Relaxed surfaces of Ti3Ru3As2P (P-62m)

Miller indices refer to the conventional cell with roughly a = 6.4 Å, c = 3.8 Å. A slab's termination, or an adsorbate's site, needn't be the most stable one. Unless it was free, the lattice is the bulk crystal's, which may come from another functional.

A (11-21) slab (10 As, 5 P, 15 Ru and 15 Ti atoms), relaxed in r2SCAN+rVV10 with the first 15 atoms held:
45
Lattice="7.3567 0 0 -0.983 7.2907 0 0 0 25.5414" pbc="T T F"
Ti 3.832 0.943 10.769
Ti 0.423 3.923 10.769
As 6.374 1.681 10.988
As 0.814 6.541 10.988
Ru 2.92 3.34 12.152
P 4.492 5.139 12.189
Ti 1.052 1.203 12.627
Ru 5.7 0.145 12.807
Ru -0.618 5.668 12.807
Ti 5.629 2.999 13.17
Ti 2.22 5.979 13.17
As 3.594 1.306 13.389
As 0.814 3.736 13.389
Ru 4.717 5.395 14.553
P 6.289 7.194 14.59
P 1.254 1.435 7.362
Ru 6.11 6.989 7.801
Ti 3.886 4.445 8.003
As 6.449 4.566 8.225
As 3.663 7.002 8.225
Ru 3.434 1.855 8.276
Ru 1.38 3.651 8.276
Ti 6.132 2.027 8.385
Ti 1.19 6.348 8.385
Ru 1.075 1.23 9.74
P 2.632 3.011 9.996
Ti 5.607 6.414 10.147
Ru 4.979 3.638 10.281
Ru 2.94 5.42 10.281
Ti 2.764 3.161 15.086
Ru 2.181 0.476 15.354
Ru 0.181 2.225 15.354
Ti 4.983 0.714 15.588
Ti 0.042 5.034 15.588
As 5.33 3.321 15.677
As 2.579 5.726 15.677
Ru 6.299 7.206 16.88
Ru 3.743 2.18 17.285
Ru 1.66 4 17.285
P 1.457 1.667 17.387
Ti 4.393 5.025 17.391
Ti 6.413 2.65 17.818
Ti 1.77 6.71 17.818
As 5.191 0.34 18.32
As -0.357 5.19 18.32

A (20-21) slab (20 As, 10 P, 30 Ru and 30 Ti atoms), relaxed in r2SCAN+rVV10 with the first 28 atoms held:
90
Lattice="9.6839 0 0 -4.2237 12.0734 0 0 0 25.7152" pbc="T T F"
As 0.618 3.604 11.022
As -1.494 9.641 11.022
Ti 8.552 1.607 11.057
Ti 6.44 7.644 11.057
Ru 5.972 0.446 11.756
Ru 3.86 6.483 11.756
As 0.618 0.216 12.49
Ti 1.12 5.783 12.456
As -1.494 6.253 12.49
Ti -0.992 11.819 12.456
Ru 4.436 2.373 12.824
Ru 2.324 8.41 12.824
P 6.825 2.388 12.858
Ru -0.982 3.866 12.891
Ti 5.962 4.855 12.858
P 4.713 8.424 12.858
Ru -3.093 9.903 12.891
Ti 3.85 10.892 12.858
As 3.348 4.559 13.225
As 1.236 10.596 13.225
Ti 1.598 2.562 13.26
Ti -0.514 8.599 13.26
Ru 8.702 1.402 13.959
Ru 6.59 7.438 13.959
Ti 5.962 0.701 14.659
As 3.348 1.171 14.693
Ti 3.85 6.738 14.659
As 1.236 7.208 14.693
Ru -3.249 10.651 7.847
As 2.819 4.455 7.875
As 0.795 10.475 7.894
P 1.66 0.751 8.177
Ti 3.423 10.098 8.222
Ti 5.381 3.858 8.25
P -0.424 6.661 8.323
As 5.419 8.49 8.374
Ti -1.517 9.088 8.534
As 7.68 2.728 8.559
Ti 0.733 2.994 8.554
Ru 3.606 2.16 8.734
Ru 1.474 8.162 8.738
Ru 8.931 0.596 8.751
Ru 6.994 6.648 8.835
Ti 5.987 0.665 8.905
Ti 3.721 6.693 8.931
Ru 1.201 5.512 9.546
Ru -0.894 11.554 9.482
Ti -3.657 10.79 10.117
Ti -1.55 4.817 10.15
As 5.48 5.313 10.316
As 3.4 11.347 10.386
Ru 1.571 1.359 10.501
Ru 3.82 8.905 10.541
Ru 5.904 2.871 10.553
Ti 3.216 3.874 10.608
Ru -0.47 7.408 10.589
Ti 1.106 9.968 10.572
P 4.027 1.308 10.777
P 1.914 7.423 10.803
P -0.036 3.33 14.919
P -2.119 9.344 14.93
Ru 1.834 4.823 15.127
Ti -0.974 5.846 15.14
Ti -3.095 11.832 15.109
Ru 7.229 3.336 15.153
Ru 5.123 9.361 15.184
Ru -0.227 10.901 15.21
As 3.917 11.529 15.338
As 6.053 5.513 15.39
Ti 4.281 3.473 15.553
Ti 2.218 9.457 15.601
Ru 1.689 2.287 16.172
Ru -0.413 8.347 16.227
Ti 8.529 1.591 16.79
Ti 6.581 7.651 16.798
Ru 4.058 5.604 16.888
Ru -0.175 4.199 16.982
Ru -2.308 10.257 16.973
Ru 2.048 11.758 16.956
Ti 3.602 0.637 17.17
As 5.93 2.132 17.158
Ti 1.615 6.779 17.175
P 2.275 4.195 17.387
As 4.126 8.024 17.352
Ti 7.031 4.459 17.468
P 0.08 10.38 17.531
Ti 4.701 10.508 17.485
As 1.014 0.432 17.795
As -0.984 6.473 17.864
Ru 1.98 9.102 17.858

A (10-11) slab (16 As, 8 P, 24 Ru and 24 Ti atoms), relaxed in r2SCAN+rVV10 with the first 26 atoms held:
72
Lattice="6.3955 0 0 0 13.2507 0 0 0 26.8577" pbc="T T F"
As 3.198 0.452 11.403
As 0 7.077 11.403
P 0 2.993 11.909
Ti 3.781 2.993 11.909
Ti 0.583 9.618 11.909
P 3.198 9.618 11.909
As 3.198 5.534 12.416
As 0 12.159 12.416
Ru 5.62 5.113 12.692
Ru 2.422 11.738 12.692
Ti 1.307 1.1 13.152
Ti 4.505 7.726 13.152
Ru 1.551 3.99 13.429
Ru 4.748 10.616 13.429
Ti 4.505 0.255 13.706
Ti 1.307 6.881 13.706
Ru 5.62 2.868 14.166
Ru 2.422 9.493 14.166
As 3.198 2.447 14.442
As 0 9.072 14.442
P 0 4.988 14.949
Ti 3.781 4.988 14.949
Ti 0.583 11.613 14.949
P 3.198 11.613 14.949
As 0 0.904 15.455
As 3.198 7.529 15.455
Ru 1.568 0.5 7.936
As 3.067 11.833 7.857
Ti 1.287 3.17 8.017
Ti 4.432 9.837 7.976
As 6.285 5.314 8.106
Ru 2.32 5.839 8.633
P 3.341 7.849 8.63
Ru 5.46 12.401 8.588
P 6.054 1.371 8.684
Ti 3.609 1.04 8.961
Ti 0.672 7.661 9.079
As 3.343 3.668 9.245
As 0.163 10.231 9.159
Ru 2.527 9.946 9.688
Ru 5.681 3.37 9.775
Ti 4.537 5.893 10.082
Ti 1.312 12.486 10.079
Ru 1.585 2.089 10.359
Ru 4.824 8.696 10.367
Ti 1.339 4.908 10.637
Ti 4.542 11.543 10.587
Ru 2.453 7.529 11.016
Ru 5.655 0.918 11.059
Ru 2.457 0.437 15.798
Ru 5.651 7.077 15.842
Ti 4.536 9.698 16.221
Ti 1.344 3.063 16.27
Ru 1.626 5.91 16.49
Ru 4.782 12.517 16.498
Ti 4.51 2.12 16.779
Ti 1.339 8.713 16.776
Ru 2.483 11.236 17.083
Ru 5.724 4.66 17.17
As 0.146 10.938 17.613
As 3.361 4.375 17.699
Ti 3.87 6.945 17.779
Ti 0.411 0.316 17.897
P 0.143 6.757 18.228
Ru 5.518 8.767 18.224
P 2.856 13.235 18.174
Ru 2.262 2.205 18.27
As 3.087 9.292 18.752
Ti 4.485 11.437 18.841
Ru 4.766 0.855 18.922
Ti 1.235 4.769 18.882
As 6.265 2.773 19.001

A (21-31) slab (12 As, 6 P, 18 Ru and 18 Ti atoms), relaxed in r2SCAN+rVV10 with the first 23 atoms held:
54
Lattice="7.3567 0 0 0.8138 9.6496 0 0 0 25.2827" pbc="T T F"
Ti 6.612 0.18 10.568
Ti 3.832 2.054 10.647
As 6.374 2.823 10.676
P 4.492 6.471 10.978
Ru 4.717 8.849 11.006
As 1.797 0.469 11.281
Ru 2.92 4.719 11.391
Ru 6.739 7.137 11.446
Ti 2.22 7.529 11.72
Ti 1.052 2.768 12.382
Ti 5.629 4.642 12.462
As 0.814 5.411 12.49
Ru 5.7 1.788 12.82
P 6.289 9.059 12.793
As 3.594 3.057 13.095
Ru 4.717 7.308 13.205
Ru 0.365 0.076 13.26
Ti 3.203 0.467 13.534
Ti 2.849 5.356 14.196
Ti 7.425 7.23 14.276
As 2.611 7.999 14.304
P 7.272 1.997 14.607
Ru 7.496 4.376 14.634
P 1.241 1.536 7.259
As 6.326 5.156 7.537
Ru 1.035 3.801 7.586
Ru 7.062 0.069 8.192
Ru 3.331 2.252 8.175
Ti 6.182 2.488 8.208
As 4.63 0.2 8.589
Ti 5.668 7.273 8.79
Ti 2.967 9.266 8.863
P 2.741 4.306 9.004
Ru 3.095 6.618 9.305
As 0.829 7.529 9.329
Ru 4.964 4.514 9.569
Ru 1.151 2.228 9.686
Ti 7.755 4.973 9.821
As 5.387 5.588 14.814
Ru 6.266 9.581 15.006
Ru 2.257 2.742 15.194
Ti 4.996 3.008 15.329
Ti 0.896 0.03 16.045
Ti 4.427 7.583 16.084
As 3.414 0.637 16.232
Ru 1.715 6.774 16.221
Ru 3.763 4.922 16.615
Ru 7.404 2.685 16.799
P 1.444 4.588 16.786
As 7.063 8.072 16.971
Ti 6.467 5.484 17.053
Ti 5.793 0.972 17.298
Ti 2.822 2.652 17.571
As 5.289 3.446 18.099
